Relaxed surfaces of AlPd2Li2 (I4/mmm)

Miller indices refer to the conventional cell with roughly a = 3.0 Å, c = 16.3 Å. A slab's termination, or an adsorbate's site, needn't be the most stable one. Unless it was free, the lattice is the bulk crystal's, which may come from another functional.

A (001) slab (2 Al, 4 Li and 4 Pd atoms), relaxed in PBEsol:
10
Lattice="2.958 0 0 0 2.958 0 0 0 28.5329" pbc="T T F"
Li 0 0 7.157
Pd 1.479 1.479 8.753
Al 0 0 10.254
Pd 1.479 1.479 11.761
Li 0 0 13.344
Li 1.479 1.479 15.189
Pd 0 0 16.772
Al 1.479 1.479 18.279
Pd 0 0 19.78
Li 1.479 1.479 21.376
